Relaxed crystal structures

Li2CuW2O8 (P-1), relaxed in PBE:
{"group": "P-1", "cell": {"a": 5.095, "b": 5.47, "c": 5.981, "alpha": 71.9, "beta": 84.05, "gamma": 67.65}, "sites": [["Li", "2i", 0.432, 0.0852, 0.2181], ["Cu", "1a", 0, 0, 0], ["W", "2i", 0.2241, 0.5388, 0.6597], ["O", "2i", 0.151, 0.3017, 0.4208], ["O", "2i", 0.2257, 0.2262, 0.9051], ["O", "2i", 0.2589, 0.7487, 0.8249], ["O", "2i", 0.3645, 0.7202, 0.3644]]}

Cu2WO4 (Fd-3m), relaxed in PBE:
{"group": "Fd-3m", "origin": 2, "cell": {"a": 16.537}, "sites": [["W", "8a", 0.125, 0.125, 0.125], ["Cu", "16c", 0, 0, 0], ["O", "32e", 0.0625, 0.0625, 0.0625]]}

Cu3VWO7 (R3m), relaxed in PBE:
{"group": "R3m", "cell": {"a": 11.126, "c": 19.538}, "sites": [["W", "3a", 0, 0, 0.1032], ["V", "3a", 0, 0, 0.9137], ["O", "3a", 0, 0, 0.0102], ["O", "9b", 0.9129, 0.0871, 0.1337], ["Cu", "9b", 0.8305, 0.1695, 0.1768], ["O", "9b", 0.7501, 0.2499, 0.2206]]}

CuVO3 (R32), relaxed in PBE:
{"group": "R32", "cell": {"a": 13.209, "c": 15.266}, "sites": [["V", "9d", 0.1437, 0, 0], ["O", "9d", 0.8746, 0, 0], ["O", "18f", 0.216, 0.0003, 0.0905], ["Cu", "9e", 0.3884, 0, 0.5]]}

CuVO3 (C2/c), relaxed in PBE:
{"group": "C2/c", "cell": {"a": 12.347, "b": 12.606, "c": 17.488, "beta": 70.22}, "sites": [["V", "8f", 0.0469, 0.054, 0.0455], ["O", "8f", 0.0125, 0.0343, 0.1457], ["O", "8f", 0.1463, 0.1488, 0.0082], ["O", "8f", 0.9232, 0.067, 1.0132], ["Cu", "4e", 0, 0.0355, 0.25], ["Cu", "4c", 0.25, 0.25, 0]]}

Cu3NbMoO7 (R3m), no spin, relaxed in PBE:
{"group": "R3m", "cell": {"a": 11.083, "c": 20.76}, "sites": [["Mo", "3a", 0, 0, 0.1032], ["Nb", "3a", 0, 0, 0.919], ["O", "3a", 0, 0, 0.0147], ["O", "9b", 0.9132, 0.0868, 0.1317], ["Cu", "9b", 0.8345, 0.1655, 0.1777], ["O", "9b", 0.7563, 0.2437, 0.2238]]}

CuVO3 (R-3), relaxed in PBE:
{"group": "R-3", "cell": {"a": 4.975, "c": 14.303}, "sites": [["Cu", "6c", 0, 0, 0.3596], ["V", "6c", 0, 0, 0.1448], ["O", "18f", 0.3269, 0.0298, 0.2423]]}
